Relaxed crystal structures

Tl2PdAs2Se6 (P-3), relaxed in r2SCAN+rVV10:
{"group": "P-3", "cell": {"a": 6.808, "c": 7.135}, "sites": [["Tl", "2d", "1/3", "2/3", 0.3925], ["Pd", "1a", 0, 0, 0], ["As", "2d", "1/3", "2/3", 0.9449], ["Se", "6g", 0.1038, 0.3218, 0.7739]]}

PdPtSn2Se2 (P21), relaxed in r2SCAN+rVV10:
{"group": "P2_1", "cell": {"a": 6.317, "b": 6.269, "c": 6.3, "beta": 90.66}, "sites": [["Pd", "2a", 0.2561, 0, -0.0024], ["Pt", "2a", 0.7444, -0.0043, 0.501], ["Sn", "2a", 0.8751, 0.6146, 0.6209], ["Sn", "2a", 0.1306, 0.6186, 0.1179], ["Se", "2a", 0.6276, 0.3731, 0.3785], ["Se", "2a", 0.3706, 0.3759, 0.8733]]}

Pd2GeSiSe2 (Pc), relaxed in r2SCAN+rVV10:
{"group": "Pc", "cell": {"a": 6.092, "b": 5.995, "c": 5.946, "beta": 89.28}, "sites": [["Pd", "2a", 0.236, 0.7574, 0], ["Pd", "2a", 0.7642, 0.2708, -0.0111], ["Si", "2a", 0.8738, 0.3617, 0.6063], ["Ge", "2a", 0.1248, 0.8624, 0.6162], ["Se", "2a", 0.6429, 0.1342, 0.3867], ["Se", "2a", 0.3657, 0.6307, 0.384]]}

PdRuAs2Se2 (P21/c), relaxed in r2SCAN+rVV10:
{"group": "P2_1/c", "cell": {"a": 6.01, "b": 5.981, "c": 5.968, "beta": 89.64}, "sites": [["Pd", "2a", 0, 0, 0], ["Ru", "2d", 0.5, 0, 0.5], ["As", "4e", 0.1215, 0.6151, 0.889], ["Se", "4e", 0.3863, 0.3771, 0.3768]]}

PdPtGe2Se2 (P21), relaxed in LDA:
{"group": "P2_1", "cell": {"a": 5.981, "b": 5.98, "c": 5.98, "beta": 90.02}, "sites": [["Pd", "2a", 0.0047, 0.0075, 0.7553], ["Pt", "2a", 0.4933, 0.9963, 0.2557], ["Ge", "2a", 0.618, 0.6203, 0.3681], ["Ge", "2a", 0.8833, 0.385, 0.8669], ["Se", "2a", 0.3808, 0.3839, 0.1302], ["Se", "2a", 0.1207, 0.6236, 0.6305]]}
